Relaxed structures: Fm-3m CsH(100) on P42/mnm SnO2(100)

3 cells of CsH(100) on 4 of SnO2(100), with [001] along [001]; the film is strained by +1.5% and +0.3% in the plane and +0.1% along its normal. The learned potential PET-MAD placed the film on the substrate, for up to three pairs of terminations. DFT then relaxed up to 6 Å on each side of the interface, with the rest of the substrate held and the rest of the film rigid, and the same atoms of each slab alone.

The interface (18 Cs, 18 H, 64 O and 32 Sn atoms), relaxed in r2SCAN+rVV10:
132
Lattice="-6.4097 0 0 -3.2048 -9.5039 0 0 0 51.2" pbc="T T F"
O -6.411 -7.779 6.722
O -3.206 -7.779 6.722
O -6.411 -3.027 6.722
O -3.206 -3.027 6.722
Sn -8.013 -7.183 7.757
Sn -4.808 -7.183 7.757
Sn -4.808 -2.431 7.757
Sn -1.603 -2.431 7.757
O -6.41 -6.079 8.616
O -3.205 -6.079 8.616
O -6.41 -1.327 8.616
O -3.205 -1.327 8.616
O -8.013 -8.531 9.274
O -4.809 -8.531 9.274
O -4.809 -3.779 9.274
O -1.604 -3.779 9.274
Sn -6.411 -9.499 10.158
Sn -3.206 -9.499 10.158
Sn -6.411 -4.747 10.158
Sn -3.206 -4.747 10.158
O -8.013 -5.681 11.066
O -4.809 -5.681 11.066
O -4.809 -0.93 11.066
O -1.604 -0.93 11.066
O -6.41 -8.053 11.618
O -3.205 -8.053 11.618
O -6.41 -3.301 11.618
O -3.205 -3.301 11.618
Sn -8.012 -7.128 12.53
Sn -4.807 -7.128 12.53
Sn -4.807 -2.376 12.53
Sn -1.602 -2.376 12.53
O -6.41 -6.204 13.454
O -3.205 -6.204 13.454
O -6.41 -1.452 13.454
O -3.205 -1.452 13.454
O -8.012 -8.58 13.983
O -4.807 -8.58 13.983
O -4.807 -3.828 13.983
O -1.602 -3.828 13.983
Sn -6.41 -4.752 14.906
Sn -3.205 -4.752 14.906
Sn -3.205 0 14.906
Sn 0 0 14.906
O -8.012 -5.676 15.83
O -4.807 -5.676 15.83
O -4.807 -0.923 15.83
O -1.602 -0.923 15.83
O -6.41 -8.052 16.359
O -3.205 -8.052 16.359
O -6.41 -3.3 16.359
O -3.205 -3.3 16.359
Sn -8.012 -7.128 17.282
Sn -4.807 -7.128 17.282
Sn -4.807 -2.376 17.282
Sn -1.602 -2.376 17.282
O -6.41 -6.204 18.206
O -3.205 -6.204 18.206
O -6.41 -1.452 18.206
O -3.205 -1.452 18.206
O -8.012 -8.58 18.735
O -4.807 -8.58 18.735
O -4.807 -3.828 18.735
O -1.602 -3.828 18.735
Sn -6.41 -4.752 19.658
Sn -3.205 -4.752 19.658
Sn -3.205 0 19.658
Sn 0 0 19.658
O -8.012 -5.669 20.597
O -4.807 -5.669 20.597
O -4.806 -0.917 20.595
O -1.604 -0.917 20.595
O -6.41 -8.058 21.131
O -3.205 -8.066 21.142
O -6.409 -3.312 21.137
O -3.205 -3.31 21.135
Sn -8.007 -7.127 22.034
Sn -4.812 -7.127 22.034
Sn -4.806 -2.374 22.032
Sn -1.604 -2.374 22.031
O -6.409 -6.167 22.976
O -3.204 -6.187 22.967
O -6.409 -1.427 22.959
O -3.204 -1.427 22.973
O -7.999 -8.462 23.589
O -4.819 -8.462 23.588
O -4.801 -3.71 23.587
O -1.607 -3.711 23.587
Sn -6.409 -4.773 24.444
Sn -3.204 -4.817 24.429
Sn -6.409 -0.032 24.41
Sn -3.204 -0.068 24.463
O -4.829 -0.604 25.547
O -1.579 -0.603 25.548
O -8.01 -5.345 25.557
O -4.808 -5.348 25.555
Cs -6.391 -6.812 27.969
Cs -3.185 -3.724 28.181
Cs -6.395 -0.587 28.308
H -3.194 -6.9 28.613
H -6.395 -3.714 28.572
H -3.193 -0.525 28.717
Cs -3.133 -6.869 31.6
Cs -6.339 -3.701 31.601
H -3.134 -3.692 31.643
H -6.338 -6.841 31.706
H -6.343 -0.534 31.716
Cs -3.136 -0.498 31.661
Cs -6.335 -6.854 34.8
H -3.13 -6.854 34.8
H -6.335 -3.686 34.8
Cs -3.13 -3.686 34.8
Cs -6.335 -0.518 34.8
H -3.13 -0.518 34.8
H -6.335 -6.854 37.961
Cs -3.13 -6.854 37.961
Cs -6.335 -3.686 37.961
H -3.13 -3.686 37.961
H -6.335 -0.518 37.961
Cs -3.13 -0.518 37.961
H -3.138 -6.856 41.145
Cs -6.323 -6.845 41.13
H -6.343 -3.688 41.145
Cs -3.118 -3.677 41.13
Cs -6.323 -0.509 41.13
H -3.138 -0.52 41.145
H -6.339 -6.861 44.219
H -3.134 -3.693 44.219
H -6.339 -0.525 44.219
Cs -3.13 -6.855 44.288
Cs -6.335 -3.687 44.288
Cs -3.13 -0.519 44.288

The strained slab of Fm-3m CsH(100) alone (18 Cs and 18 H atoms), relaxed in r2SCAN+rVV10:
36
Lattice="-6.4097 0 0 -3.2048 -9.5039 0 0 0 30.24" pbc="T T F"
Cs -6.33 -6.847 7.188
Cs -3.126 -3.671 7.222
Cs -6.338 -0.513 7.241
H -3.139 -6.855 7.303
H -6.344 -3.687 7.311
H -3.146 -0.518 7.316
H -6.319 -6.842 10.342
Cs -3.103 -6.837 10.383
Cs -6.308 -3.677 10.393
H -3.115 -3.673 10.352
H -6.324 -0.506 10.362
Cs -3.108 -0.492 10.401
Cs -6.312 -6.839 13.563
H -3.107 -6.839 13.563
H -6.312 -3.671 13.563
Cs -3.107 -3.671 13.563
Cs -6.312 -0.503 13.563
H -3.107 -0.503 13.563
H -6.312 -6.839 16.725
Cs -3.107 -6.839 16.725
Cs -6.312 -3.671 16.725
H -3.107 -3.671 16.725
H -6.312 -0.503 16.725
Cs -3.107 -0.503 16.725
Cs -6.3 -6.83 19.894
H -3.115 -6.842 19.909
H -6.319 -3.674 19.909
Cs -3.095 -3.662 19.894
Cs -6.3 -0.494 19.894
H -3.115 -0.506 19.909
H -6.316 -6.847 22.983
H -3.111 -3.679 22.983
H -6.316 -0.511 22.983
Cs -3.107 -6.841 23.052
Cs -6.311 -3.673 23.052
Cs -3.107 -0.505 23.052
